Relaxed structures from a DFT study of the aqueous cleavage of the Ge-H bond of GeH3-H by OH⁻; 3 further explicit waters

They can include metastable forms and fragments. Learned potentials proposed many of the starting structures.

The reactants' complex (1 Ge, 11 H and 4 O atoms, charge -1, singlet), relaxed in B3LYP-D4 in a continuum of water:
16
pbc="F F F"
Ge -1.637 0.204 1.514
H -1.697 -1.178 0.841
O -0.977 0.157 -2.399
O 1.722 1.905 0.247
O 1.23 -2.278 0.313
O 1.344 -0.194 -1.256
H -2.764 0.315 2.557
H -1.815 1.303 0.452
H -0.277 0.379 2.211
H 1.19 1.721 1.035
H -1.522 0.542 -1.697
H 1.589 1.087 -0.345
H 1.28 -1.472 -0.307
H 0.349 -2.222 0.712
H 2.049 -0.29 -1.912
H -0.065 0.021 -1.966

The products' complex (1 Ge, 11 H and 4 O atoms, charge -1, singlet), relaxed in B3LYP-D4 in a continuum of water:
16
pbc="F F F"
Ge -1.123 -0.822 1.121
H -1.782 -0.836 -2.672
O 0.203 0.064 0.347
O -0.471 2.168 -1.042
O 2.023 1.034 1.948
O 1.657 -1.285 -1.35
H -1.134 -2.296 0.642
H -2.484 -0.171 0.764
H -0.949 -0.799 2.662
H -1.337 -0.542 -2.129
H -0.232 1.339 -0.508
H -0.929 1.829 -1.824
H 1.296 0.667 1.343
H 1.676 1.879 2.267
H 2.493 -1.455 -0.892
H 1.093 -0.776 -0.677

An intermediate (1 Ge, 11 H and 4 O atoms, charge -1, singlet), relaxed in B3LYP-D4 in a continuum of water:
16
pbc="F F F"
Ge -1.386 -0.91 0.547
H -0.18 -1.989 0.893
O -3.05 0.469 0.101
O -0.091 1.752 -1.987
O 1.894 1.435 -0.074
O 2.24 -1.286 0.202
H -0.817 0.228 1.422
H -1.104 -0.88 -0.974
H -2.533 -1.789 1.089
H -2.671 1.254 -0.325
H -0.681 0.994 -1.851
H 0.606 1.635 -1.299
H 2.037 0.466 0.062
H 1.554 1.755 0.775
H 1.353 -1.609 0.484
H 2.831 -1.524 0.934

An intermediate (1 Ge, 11 H and 4 O atoms, charge -1, singlet), relaxed in B3LYP-D4 in a continuum of water:
16
pbc="F F F"
Ge 0.499 0.653 -2.206
H -1.469 0.287 0.751
O -0.267 -1.093 2.439
O 1.103 -2.322 0.294
O -0.239 2.462 1.028
O -0.425 -0.616 -1.291
H 1.603 1.22 -1.293
H 1.087 -0.101 -3.408
H -0.478 1.76 -2.642
H 0.628 -1.778 -0.378
H -0.783 -0.527 1.778
H 0.704 -2.003 1.132
H -0.722 1.588 0.909
H 0.569 2.356 0.503
H -0.872 -0.226 -0.465
H -0.938 -1.66 2.85
